Monoclinic LaNiGa from first principles

LaNiGa was modelled from LaCuGa (C2/m; itself a constructed crystal) by replacing Cu by Ni.

We optimised the atoms and lattice with plane-wave r2SCAN, keeping the symmetry. For comparison we relaxed it with PBEsol.

Computing times, on virtual CPUs of a shared AMD EPYC server
Method | k-points | One run
r2SCAN | 10×10×7 | 97 s on 1 CPU
PBEsol | 10×10×7 | 62 s on 1 CPU
r2SCAN+rVV10 | 10×10×7 | 76 s on 1 CPU
HSE06 | 8×8×6 | 77 s on 6 CPUs
One run is the wall time to compute the 6-atom cell from scratch, at fixed geometry with those k-points, plus any analysis of its bands, orbitals and charges, which differs between methods.

The properties listed below are for a state with no moment on Ni. The plasma energy is the unscreened one, from the bands' slopes on the Fermi surface, which was sampled on a fine grid of its own, and not on the k-mesh. It is not the plasmon's energy, which is shifted by transitions between bands. Among metals that have been measured, Drude fits to optical data mostly come within 10% of such values for simple and noble metals. They are up to about 40% lower for transition metals and their compounds, and lower still for strongly correlated ones. The mean over directions is a root mean square. The resistivity is only the part that phonons cause in a perfect, ordered crystal, by the Boltzmann equation with harmonic phonons and no thermal expansion. In tests, half of 74 compounds measured 1.1 to 2 times r2SCAN's value, or 1.2 to 2.1 times PBEsol's, in part from their defects. A quarter measured more, carbides often several times as much, and a few about a third less than was computed. With a mean free path under about 3 nm a real metal's resistivity begins to saturate. That is left out, and may be why PBEsol puts titanium's and vanadium's about 25% high. Vanadium's is 60% high in r2SCAN, which makes its coupling too strong. The mean over directions is the inverse of the mean conductivity, and is near a polycrystal's value.

Monoclinic, C2/m (No. 12), with a = 10.788 Å, b = 4.078 Å, c = 6.984 Å, β = 127.0°
Ni 4i (0.3562, 0, 0.310)
Ga 4i (0.7065, 0, 0.098)
La 4i (0.0613, 0, 0.307)

Property | Method and value
Formation energy (eV/atom) | r2SCAN gives −0.539, PBEsol gives −0.538
Volume per atom (Å³) | r2SCAN gives 20.43, PBEsol gives 19.54
Resistivity from phonons at 300 K (mean over directions), in μΩ cm | r2SCAN gives 53.2, PBEsol gives 38.1
Drude plasma energy (mean over directions), in eV | r2SCAN gives 4.06, PBEsol gives 4.01

It has no band gap in r2SCAN. It has none in HSE06 either.

At 0 K, r2SCAN finds no imaginary vibration in a supercell of 192 atoms.